Relaxed crystal structures

RbBrF (I4/mmm), relaxed in r2SCAN:
{"group": "I4/mmm", "cell": {"a": 4.04, "c": 19.646}, "sites": [["Rb", "4e", 0, 0, 0.3273], ["Br", "4e", 0, 0, 0.0606], ["F", "4e", 0, 0, 0.1871]]}

CsBrF (P4/mmm), relaxed in r2SCAN:
{"group": "P4/mmm", "cell": {"a": 4.176, "c": 10.671}, "sites": [["Cs", "2h", 0.5, 0.5, 0.288], ["Br", "1a", 0, 0, 0], ["Br", "1b", 0, 0, 0.5], ["F", "2g", 0, 0, 0.1858]]}

CsBrF (Pmma), relaxed in r2SCAN:
{"group": "Pmma", "cell": {"a": 21.115, "b": 4.177, "c": 4.167}, "sites": [["Cs", "4j", 0.143, 0.5, 0.6368], ["Br", "2a", 0, 0, 0], ["Br", "2e", 0.25, 0, 0.1389], ["F", "4i", 0.0894, 0, 0.1431]]}

CsIF (I4/mmm), relaxed in r2SCAN:
{"group": "I4/mmm", "cell": {"a": 6.137, "c": 11.187}, "sites": [["Cs", "4d", 0, 0.5, 0.25], ["I", "2a", 0, 0, 0], ["I", "2b", 0, 0, 0.5], ["F", "4e", 0, 0, 0.1887]]}
